Relaxed structures: Fm-3m CaSe(100) on Cmce LaOS(201)

3 cells of CaSe(100) on 1 of LaOS(201), with [001] along [010]; the film is strained by +0.1% and −0.2% in the plane and +0.2% along its normal. The learned potential PET-MAD placed the film on the substrate, for up to three pairs of terminations. DFT then relaxed up to 6 Å on each side of the interface, with the rest of the substrate held and the rest of the film rigid, and the same atoms of each slab alone.

The interface (21 Ca, 18 La, 18 O, 18 S and 21 Se atoms), relaxed in r2SCAN+rVV10:
96
Lattice="5.9275 0 0 -2.9637 8.8638 0 0 0 53.76" pbc="T T F"
S 4.667 0.843 6.92
O 1.775 4.88 7.016
La 0.291 3.347 7.417
S 0.141 0.544 8.444
La 2.875 5.381 8.802
O 4.566 3.624 9.039
O 1.632 3.463 9.304
La 3.195 1.593 9.469
S 0.786 7.49 9.681
S -0.757 6.521 10.755
La 0.094 3.405 11.081
O 1.579 1.47 11.311
O 4.525 1.611 11.4
La 2.972 8.54 11.667
S 2.227 5.52 11.883
S 3.703 4.492 12.993
La 2.964 1.43 13.227
O -1.514 8.43 13.544
O 1.45 8.43 13.544
La 0 6.566 13.86
S 0.739 3.503 14.094
S -0.739 2.513 15.196
La 2.964 8.315 15.431
O -1.45 6.451 15.747
O 1.514 6.451 15.747
La 2.964 4.587 16.063
S 2.224 1.524 16.297
S 3.703 0.535 17.399
La 0 6.336 17.634
O 1.45 4.472 17.95
O 4.413 4.472 17.95
La 0 2.608 18.266
S -2.224 8.409 18.501
S 2.224 7.42 19.603
La 2.964 4.357 19.837
O 1.514 2.494 20.153
O 4.478 2.494 20.153
La 2.964 0.629 20.469
S -0.739 6.431 20.704
S 0.707 5.431 21.851
La 0.015 2.38 22.06
O 1.448 0.495 22.345
O 4.401 0.473 22.361
La 2.93 7.484 22.662
S 3.729 4.432 22.941
S 2.183 3.494 24.013
La 2.942 0.442 24.208
O -1.471 7.409 24.476
O 1.435 7.341 24.72
La -0.127 5.442 24.939
S -0.582 2.275 25.139
S 0.918 1.381 26.314
La 3.104 7.396 26.366
O -1.483 5.69 26.686
Se 1.388 5.437 28.724
Ca -1.56 5.173 28.865
Ca 1.248 2.345 28.963
Se 4.206 2.269 29.06
Se -1.738 8.226 29.17
Ca 1.162 8.307 29.378
Se 1.259 2.355 31.989
Ca 4.224 2.38 32.004
Se -1.669 5.301 31.975
Ca 1.297 5.275 31.967
Ca -1.72 8.245 32.075
Se 1.249 8.236 32.13
Ca 1.266 2.343 34.983
Se 4.23 2.343 34.983
Ca -1.697 5.297 34.983
Se 1.266 5.297 34.983
Se -1.697 8.252 34.983
Ca 1.266 8.252 34.983
Se 1.266 2.343 37.951
Ca 4.23 2.343 37.951
Se -1.697 5.297 37.951
Ca 1.266 5.297 37.951
Ca -1.697 8.252 37.951
Se 1.266 8.252 37.951
Ca 1.266 2.343 40.918
Se 4.23 2.343 40.918
Ca -1.697 5.297 40.918
Se 1.266 5.297 40.918
Se -1.697 8.252 40.918
Ca 1.266 8.252 40.918
Se 1.267 2.344 43.856
Ca 4.233 2.344 43.897
Se -1.697 5.299 43.856
Ca 1.269 5.299 43.897
Ca -1.694 8.253 43.897
Se 1.267 8.254 43.856
Ca 1.269 2.345 46.75
Ca -1.694 5.299 46.75
Ca 1.269 8.254 46.75
Se 4.233 2.346 46.863
Se 1.269 5.3 46.863
Se -1.695 8.255 46.863

The strained slab of Fm-3m CaSe(100) alone (21 Ca and 21 Se atoms), relaxed in r2SCAN+rVV10:
42
Lattice="5.9275 0 0 -2.9637 8.8638 0 0 0 32" pbc="T T F"
Se 4.191 2.328 7.087
Se 1.225 5.282 7.087
Se -1.736 8.236 7.089
Ca 1.228 2.328 7.203
Ca -1.733 5.281 7.202
Ca 1.23 8.235 7.204
Se 1.226 2.326 10.094
Ca 4.192 2.325 10.054
Se -1.737 5.281 10.096
Ca 1.229 5.282 10.055
Ca -1.736 8.234 10.053
Se 1.227 8.238 10.095
Ca 1.226 2.326 13.034
Se 4.19 2.326 13.034
Ca -1.738 5.281 13.034
Se 1.226 5.281 13.034
Se -1.738 8.236 13.034
Ca 1.226 8.236 13.034
Se 1.226 2.326 16.001
Ca 4.19 2.326 16.001
Se -1.738 5.281 16.001
Ca 1.226 5.281 16.001
Ca -1.738 8.236 16.001
Se 1.226 8.236 16.001
Ca 1.226 2.326 18.968
Se 4.19 2.326 18.968
Ca -1.738 5.281 18.968
Se 1.226 5.281 18.968
Se -1.738 8.236 18.968
Ca 1.226 8.236 18.968
Se 1.227 2.328 21.906
Ca 4.193 2.328 21.947
Se -1.737 5.283 21.906
Ca 1.229 5.282 21.947
Ca -1.734 8.237 21.947
Se 1.227 8.237 21.906
Ca 1.229 2.329 24.8
Ca -1.734 5.283 24.8
Ca 1.229 8.238 24.8
Se 4.193 2.329 24.913
Se 1.229 5.284 24.913
Se -1.735 8.239 24.913
